Relaxed point defects in In2Mo3O12 (Pbcn)

Each is one defect in a periodic cell, named by the atoms that it adds and removes. Nearby atoms may have rearranged, and its site needn't be the most stable one. Unless it was free, the lattice is the bulk crystal's, which may come from another functional.

Nb in place of one Mo atom (In8Mo11NbO48, atomic moments summing to 0.8 μB), loosely relaxed in r2SCAN:
68
Lattice="0 9.6741 0 0 0 9.7668 13.344 0 0" pbc="T T T"
O 10.185 3.126 0.145
O 9.785 8.013 0.078
In 1.594 2.448 0.34
In 5.054 7.228 0.369
O 12.966 3.218 0.824
O 7.021 7.982 0.831
O 11.397 5.625 0.92
O 8.505 0.767 0.962
O 12.645 8.414 1.076
O 7.405 3.59 1.199
Mo 11.382 3.886 1.186
Mo 8.59 8.694 1.174
O 5.426 5.612 1.726
O 1.344 0.89 1.753
O 2.338 3.602 1.995
O 4.31 8.361 2.032
Mo 6.673 4.593 2.441
Nb 0.003 9.433 2.437
O 10.999 3.595 2.885
O 9.027 8.364 2.85
O 12.007 0.887 3.137
O 7.921 5.615 3.152
O 5.936 3.601 3.688
Mo 1.96 3.882 3.696
Mo 4.75 8.701 3.706
O 0.694 8.389 3.789
O 4.848 0.774 3.907
O 1.956 5.62 3.972
O 0.374 3.217 4.053
O 6.313 7.98 4.056
In 11.747 2.451 4.543
In 8.284 7.229 4.512
O 3.154 3.112 4.733
O 3.55 8.038 4.808
O 9.835 1.679 5.047
O 10.236 6.533 4.964
In 5.091 2.411 5.24
In 1.626 7.27 5.282
O 7.056 1.65 5.717
O 12.999 6.473 5.759
O 8.57 8.88 5.822
O 11.448 4.064 5.86
Mo 8.621 0.947 6.086
O 12.657 1.244 6.054
Mo 11.405 5.814 6.069
O 7.436 6.058 6.089
O 5.44 4.035 6.597
O 1.265 8.884 6.662
O 4.338 1.243 6.867
O 2.395 6.135 6.911
Mo 13.341 0.238 7.324
Mo 6.671 5.066 7.324
O 10.948 6.138 7.739
O 9.012 1.25 7.779
O 12.071 8.879 7.974
O 7.901 4.038 8.055
Mo 4.723 0.953 8.563
O 0.684 1.227 8.605
Mo 1.936 5.801 8.578
O 5.908 6.066 8.553
O 1.88 4.051 8.774
O 4.76 8.887 8.839
O 6.293 1.649 8.924
O 0.346 6.468 8.896
In 8.254 2.411 9.408
In 11.72 7.271 9.367
O 3.517 1.708 9.596
O 3.114 6.497 9.688

Nb in place of one Mo atom (In8Mo11NbO48, charge +2, atomic moments summing to 0.8 μB), loosely relaxed in r2SCAN:
68
Lattice="0 9.6741 0 0 0 9.7668 13.344 0 0" pbc="T T T"
O 3.511 1.646 0.004
In 1.682 2.604 0.097
O 3.264 6.638 0.108
In 5.299 7.321 0.341
O 13.04 3.01 0.613
O 8.886 0.631 0.743
O 11.655 5.575 0.871
Mo 11.523 3.809 1.047
O 7.255 8.075 1.009
Mo 8.921 8.583 0.982
O 7.661 3.523 1.336
O 11.248 8.476 1.26
O 5.699 5.634 1.603
O 4.602 8.583 1.924
O 2.199 3.409 2.011
Mo 6.845 4.604 2.457
O 0.189 8.45 2.626
O 11.15 3.401 2.715
O 9.367 8.271 2.855
Nb 11.405 8.428 3.146
O 8.052 5.649 3.238
O 5.978 3.651 3.646
Mo 4.8 8.812 3.649
Mo 1.89 3.773 3.714
O 13.336 7.677 3.693
O 11.551 0.415 3.755
O 4.826 0.852 3.984
O 1.854 5.522 3.989
O 0.344 3.043 4.145
O 6.318 8.067 4.15
In 11.675 2.43 4.545
In 8.288 7.339 4.494
O 3.42 8.064 4.479
O 3.149 3.109 4.734
O 10.75 7.064 4.682
O 9.674 2.038 5.065
In 5.124 2.553 5.274
In 1.753 7.205 5.303
O 11.312 4.304 5.532
O 8.778 9.026 5.643
O 6.965 1.618 5.794
Mo 11.556 5.964 5.945
O 13.267 6.267 5.953
Mo 8.604 1.065 6.061
O 7.873 6.128 6.144
O 0.961 9.026 6.134
O 12.449 1.538 6.34
O 5.615 4.306 6.436
O 4.39 1.52 7.028
O 2.552 6.597 7.131
Mo 13.336 0.332 7.253
Mo 6.871 5.205 7.284
O 11.014 6.191 7.588
O 9.006 1.282 7.757
O 12.176 8.939 8.038
O 7.908 4.059 8.102
O 0.998 1.143 8.466
O 6.105 6.267 8.461
Mo 4.774 1.038 8.674
Mo 2.028 6.127 8.749
O 1.884 4.362 8.778
O 4.882 8.957 8.786
O 6.318 1.729 9.137
O 0.471 6.861 9.15
In 11.689 7.287 9.316
O 9.529 7.726 9.347
In 8.323 2.417 9.42
O 10.266 3.217 9.761

One interstitial N atom (In8Mo12NO48, net moment 1 μB), relaxed in r2SCAN with the lattice free:
69
Lattice="0.092 9.5193 0.0161 -0.0571 0.0156 9.7552 13.4332 9.6637 9.6908" pbc="T T T"
O 1.085 10.193 1.372
O 2.413 3.402 2.044
Mo 1.981 3.79 3.706
Mo 4.776 8.547 3.666
O 1.011 8.575 3.709
O 1.549 5.498 3.843
O 0.604 2.774 4.134
O 4.491 10.238 4.056
O 3.644 7.538 4.577
O 3.308 3.432 4.795
In 1.636 7.18 5.175
In 5.18 11.886 5.231
O 6.845 10.758 5.903
O 7.592 6.354 6.335
O 5.93 13.602 6.264
O 1.467 8.74 6.667
O 2.216 5.942 6.801
O 4.271 11.041 6.998
Mo 0.114 0.267 7.315
Mo 6.838 5.082 7.29
O 8.946 10.773 7.816
O 8.193 13.598 8.033
O 0.868 1.54 8.261
Mo 1.996 5.777 8.546
O 5.818 5.797 8.537
Mo 4.833 10.609 8.611
O 5.193 8.879 8.728
O 2.239 4.083 8.938
O 0.36 6.243 8.993
O 6.269 11.564 8.984
O 3.156 6.765 9.438
In 11.938 16.793 9.368
In 8.317 11.994 9.47
O 9.963 8.166 9.769
O 3.576 11.001 9.777
In 5.154 7.164 10.028
O 10.337 12.388 10.013
In 1.605 2.408 10.068
O 7.221 7.593 10.44
O 13.154 12.912 10.409
O 11.286 15.078 10.436
O 8.264 10.275 10.74
Mo 8.638 8.552 10.86
Mo 11.523 13.391 10.859
O 7.666 13.335 10.961
O 12.703 17.631 11.177
O 5.312 5.539 11.475
O 4.506 8.353 11.681
Mo 13.46 18.918 12.109
Mo 6.652 14.036 12.218
O 9.066 8.159 12.524
O 11.328 13.262 12.61
O 12.12 10.455 12.761
O 7.584 5.508 13.232
O 5.92 12.757 13.178
O 6.371 8.133 13.845
In 11.997 12.055 14.235
In 8.267 7.212 14.272
O 8.814 12.139 14.584
O 10.252 15.837 14.62
N 9.961 11.566 14.896
O 12.982 16.469 15.265
O 8.87 8.915 15.401
O 12.012 13.759 15.557
O 12.594 10.644 15.711
Mo 11.594 15.473 15.695
Mo 8.553 10.571 15.866
O 11.145 15.861 17.354
O 12.561 18.515 18.057

One interstitial Co atom (CoIn8Mo12O48, net moment 1 μB), relaxed in r2SCAN with the lattice free:
69
Lattice="0.0368 9.589 0.0146 -0.0189 0.0151 9.7929 13.2084 9.6545 9.7842" pbc="T T T"
O 0.994 0.739 1.502
O 2.431 3.409 2.06
Mo 1.917 3.799 3.697
O 0.893 8.568 3.748
Mo 4.699 8.613 3.678
O 1.601 5.532 3.827
O 0.459 2.886 4.05
O 4.427 10.308 4.087
O 3.595 7.626 4.637
O 3.166 3.329 4.846
In 1.586 7.163 5.193
In 5.085 12.016 5.192
O 6.911 11.031 5.689
O 7.429 6.338 6.279
O 5.683 13.695 6.328
O 1.458 8.749 6.633
O 2.231 5.939 6.831
Co 2.721 10.005 6.858
O 4.192 11.081 6.944
Mo 6.714 5.1 7.301
Mo 0.151 0.391 7.353
O 8.847 10.822 7.814
O 8.023 13.671 7.999
O 0.514 1.706 8.498
Mo 1.99 5.751 8.57
O 5.765 5.854 8.58
Mo 4.676 10.605 8.681
O 5.139 8.914 8.841
O 6.126 11.601 8.907
O 2.292 4.064 8.972
O 0.339 6.152 9.013
In 8.18 12.045 9.428
In 11.717 16.831 9.423
O 3.099 6.792 9.475
O 9.826 8.223 9.802
O 3.474 11.062 9.862
O 10.166 12.502 10.034
In 5.075 7.176 10.103
In 1.547 2.457 10.157
O 7.123 7.624 10.546
O 11.023 15.199 10.624
O 8.116 10.339 10.735
O 12.929 13.075 10.693
Mo 8.527 8.626 10.912
O 7.491 13.407 10.913
Mo 11.255 13.498 11.011
O 12.459 17.734 11.221
O 5.223 5.561 11.52
O 4.418 8.396 11.741
Mo 6.554 14.149 12.204
Mo 13.155 18.977 12.251
O 8.995 8.271 12.577
O 10.938 13.258 12.734
O 11.835 10.406 12.91
O 7.575 5.569 13.165
O 5.848 12.891 13.213
O 6.335 8.193 13.868
In 8.217 7.255 14.3
In 11.646 12.028 14.332
O 10.065 15.863 14.72
O 9.665 11.574 14.928
O 12.778 16.321 15.441
O 8.802 8.899 15.516
O 11.652 13.679 15.706
O 12.447 10.694 15.783
Mo 8.549 10.599 15.881
Mo 11.333 15.412 15.853
O 10.88 15.829 17.505
O 12.449 18.458 18.096
